Relaxed surfaces of AuGa (Pnma)

Miller indices refer to the conventional cell with roughly a = 6.3 Å, b = 3.4 Å, c = 6.4 Å. A slab's termination, or an adsorbate's site, needn't be the most stable one. Unless it was free, the lattice is the bulk crystal's, which may come from another functional.

A (011) slab (16 Au and 16 Ga atoms), relaxed in r2SCAN+rVV10:
32
Lattice="6.0898 0 0 0 7.2929 0 0 0 25.6774" pbc="T T F"
Ga 4.129 0.691 7.241
Ga 5.006 4.337 7.241
Au 0.02 2.133 8.043
Au 3.025 5.78 8.043
Au 3.029 2.882 8.136
Au 0.016 6.529 8.136
Ga 1.945 0.694 8.994
Ga 1.1 4.341 8.994
Ga 4.947 2.731 10.291
Ga 4.187 6.378 10.291
Au 0.069 0.548 11.106
Au 2.976 4.195 11.106
Au 3.049 1.229 11.358
Au 6.085 4.875 11.358
Ga 1.11 2.699 12.283
Ga 1.935 6.346 12.283
Ga 4.979 1.01 13.395
Ga 4.155 4.657 13.395
Au 3.041 2.481 14.319
Au 0.004 6.127 14.319
Au 6.021 3.162 14.571
Au 3.114 6.808 14.571
Ga 1.143 0.978 15.386
Ga 1.902 4.625 15.386
Ga 4.145 3.015 16.684
Ga 4.99 6.662 16.684
Au 3.061 0.827 17.541
Au 6.074 4.474 17.541
Au 6.07 1.576 17.634
Au 3.065 5.223 17.634
Ga 1.961 3.019 18.437
Ga 1.084 6.666 18.437

A (210) slab (20 Au and 20 Ga atoms), relaxed in r2SCAN+rVV10:
40
Lattice="6.3341 0 0 0 9.4525 0 0 0 24.647" pbc="T T F"
Au 1.343 1.996 7.348
Ga 2.751 4.213 7.287
Au 1.824 6.722 7.348
Ga 0.416 8.939 7.287
Ga 3.79 1.181 7.733
Ga 5.711 5.907 7.733
Au 5.163 3.381 8.116
Au 4.338 8.108 8.116
Au 1.184 4.626 9.501
Au 1.983 9.352 9.501
Ga 0.427 2.032 9.782
Ga 2.74 6.758 9.782
Ga 3.618 3.905 10.166
Ga 5.883 8.631 10.166
Au 4.336 1.31 10.509
Au 5.165 6.037 10.509
Au 1.985 2.631 11.843
Au 1.182 7.358 11.843
Ga 2.698 0.018 12.088
Ga 0.469 4.744 12.088
Ga 5.865 1.944 12.559
Ga 3.636 6.67 12.559
Au 4.349 4.056 12.804
Au 5.153 8.783 12.804
Au 1.169 0.651 14.138
Au 1.998 5.377 14.138
Ga 2.716 2.783 14.481
Ga 0.451 7.51 14.481
Ga 5.907 4.656 14.865
Ga 3.594 9.382 14.865
Au 5.15 2.062 15.146
Au 4.351 6.788 15.146
Au 1.171 3.307 16.531
Au 1.996 8.033 16.531
Ga 0.623 0.78 16.914
Ga 2.544 5.507 16.914
Au 4.991 4.692 17.299
Au 4.51 9.418 17.299
Ga 3.583 2.475 17.36
Ga 5.918 7.202 17.36

A (110) slab (16 Au and 16 Ga atoms), relaxed in r2SCAN+rVV10:
32
Lattice="6.3341 0 0 0 7.0818 0 0 0 26.2036" pbc="T T F"
Ga 6.31 3.711 7.319
Au 4.266 2.435 7.92
Au 1.243 5.785 7.87
Ga 3.643 4.932 8.017
Ga 2.642 0.63 8.55
Au 5.154 6.744 9.079
Au 1.872 3.105 9.249
Ga 5.901 2.076 9.835
Ga 0.383 4.98 10.27
Au 4.317 4.068 10.715
Au 1.229 0.379 10.874
Ga 3.66 6.603 11.24
Ga 2.719 2.309 11.742
Au 5.136 1.403 12.334
Au 1.985 4.871 12.369
Ga 5.846 3.992 12.826
Ga 0.488 6.78 13.377
Au 4.349 5.901 13.834
Au 1.198 2.287 13.87
Ga 3.615 1.381 14.462
Ga 2.674 4.169 14.963
Au 5.105 3.311 15.329
Au 2.018 6.704 15.488
Ga 5.951 5.791 15.934
Ga 0.433 1.614 16.369
Au 4.462 0.585 16.955
Au 1.18 4.028 17.124
Ga 3.692 3.06 17.653
Ga 2.691 5.84 18.187
Au 2.068 1.255 18.284
Au 5.091 4.987 18.334
Ga 0.024 7.061 18.885
